Relaxed surfaces of Pd5B2 (C2/c)

Miller indices refer to the conventional cell with roughly a = 12.8 Å, b = 5.0 Å, c = 5.5 Å, beta = 97.0°. A slab's termination, or an adsorbate's site, needn't be the most stable one. Unless it was free, the lattice is the bulk crystal's, which may come from another functional.

A (100) slab with H added as an adsorbate (8 B, 1 H and 20 Pd atoms), relaxed in RPBE with the first 20 atoms held:
29
Lattice="5.0192 0 0 0 5.5687 0 0 0 26.2576" pbc="T T F"
Pd 4.651 2.57 5.959
Pd 0.368 5.354 5.959
B 4.038 0.916 7.192
B 0.981 3.7 7.192
Pd 2.1 1.799 7.313
Pd 2.919 4.583 7.313
Pd 4.693 2.572 8.648
Pd 0.327 5.356 8.648
Pd 2.955 0.573 9.885
Pd 2.064 3.357 9.885
B 1.004 1.441 10.118
B 4.015 4.225 10.118
Pd 4.664 2.604 11.375
Pd 0.355 5.388 11.375
Pd 2.155 1.751 12.382
Pd 2.865 4.535 12.382
B 1.506 0.13 13.64
B 3.513 2.914 13.64
Pd 4.574 0.998 13.872
Pd 0.445 3.782 13.872
Pd 2.179 1.773 15.114
Pd 2.853 4.567 15.108
Pd 4.638 2.549 16.434
Pd 0.449 5.344 16.416
B 3.522 0.648 16.557
B 1.563 3.411 16.585
Pd 2.892 4.499 17.814
Pd 2.22 1.787 17.857
H 3.009 3.002 18.837

A (201) slab (12 B and 30 Pd atoms), relaxed in r2SCAN:
42
Lattice="4.9609 0 0 2.4805 8.9602 0 0 0 25.1439" pbc="T T F"
Pd 2.035 2.539 7.303
Pd 4.477 0.992 7.624
Pd 5.258 4.866 7.707
Pd 4.462 8.511 7.688
B 3.919 6.457 7.847
B 3.897 2.972 7.956
Pd 1.99 7.082 8.099
Pd 2.92 4.605 8.983
B 5.978 8.684 9.187
Pd 5.281 2.885 9.557
Pd 2.798 1.605 9.731
Pd 4.707 6.794 9.732
B 5.965 4.88 9.846
Pd 0.414 0.01 10.176
Pd 2.088 6.392 11.056
B 1.472 1.509 11.392
Pd 4.603 4.816 11.537
Pd 2.101 3.574 11.597
Pd 5.324 8.659 11.641
B 3.993 6.836 11.87
Pd 4.503 1.964 12.128
Pd 2.939 8.346 13.016
B 3.448 3.473 13.274
Pd 2.117 1.651 13.503
Pd 5.341 6.736 13.547
Pd 2.839 5.494 13.607
B 5.969 8.801 13.752
Pd 5.354 3.918 14.088
Pd 4.547 1.34 14.968
B 6.437 5.43 15.298
Pd 2.734 3.516 15.412
Pd 4.644 8.705 15.413
Pd 2.16 7.425 15.587
B 1.463 1.626 15.957
Pd 4.521 5.704 16.161
Pd 5.452 3.228 17.044
B 3.544 7.338 17.188
B 3.522 3.853 17.296
Pd 2.183 5.444 17.437
Pd 0.484 0.358 17.52
Pd 2.979 1.799 17.456
Pd 5.406 7.771 17.841
